Relaxed surfaces of SrZn4 (I4/mmm)

Miller indices refer to the conventional cell with roughly a = 4.2 Å, c = 11.0 Å. A slab's termination, or an adsorbate's site, needn't be the most stable one. Unless it was free, the lattice is the bulk crystal's, which may come from another functional.

A (103) slab (6 Sr and 24 Zn atoms), relaxed in r2SCAN:
30
Lattice="4.3599 0 0 -2.18 8.3996 0 0 0 30.4477" pbc="T T F"
Zn 2.182 1.542 7.973
Zn 0.002 7.455 8.285
Sr 2.182 4.992 8.355
Zn 0.002 2.529 8.675
Zn 0.003 0.026 8.883
Zn 0.001 6.457 10.565
Zn 0.003 3.983 10.729
Sr 2.181 1.554 11.174
Zn 2.181 7.48 11.365
Zn 2.182 4.911 11.775
Zn 0.003 3.246 13.159
Zn -0.003 0.685 13.468
Sr 0 6.609 13.856
Zn 2.182 4.089 14.217
Zn 2.175 1.548 14.559
Zn 2.185 8.288 15.889
Zn 2.178 5.747 16.231
Sr 0 3.227 16.591
Zn 2.183 0.751 16.98
Zn -0.003 6.589 17.289
Zn 2.178 4.925 18.673
Zn 2.179 2.356 19.083
Sr 2.179 8.282 19.274
Zn -0.003 5.852 19.719
Zn -0.001 3.378 19.883
Zn 2.177 1.41 21.564
Zn -0.002 7.307 21.773
Sr 2.178 4.844 22.093
Zn -0.002 2.38 22.162
Zn 2.178 8.293 22.475
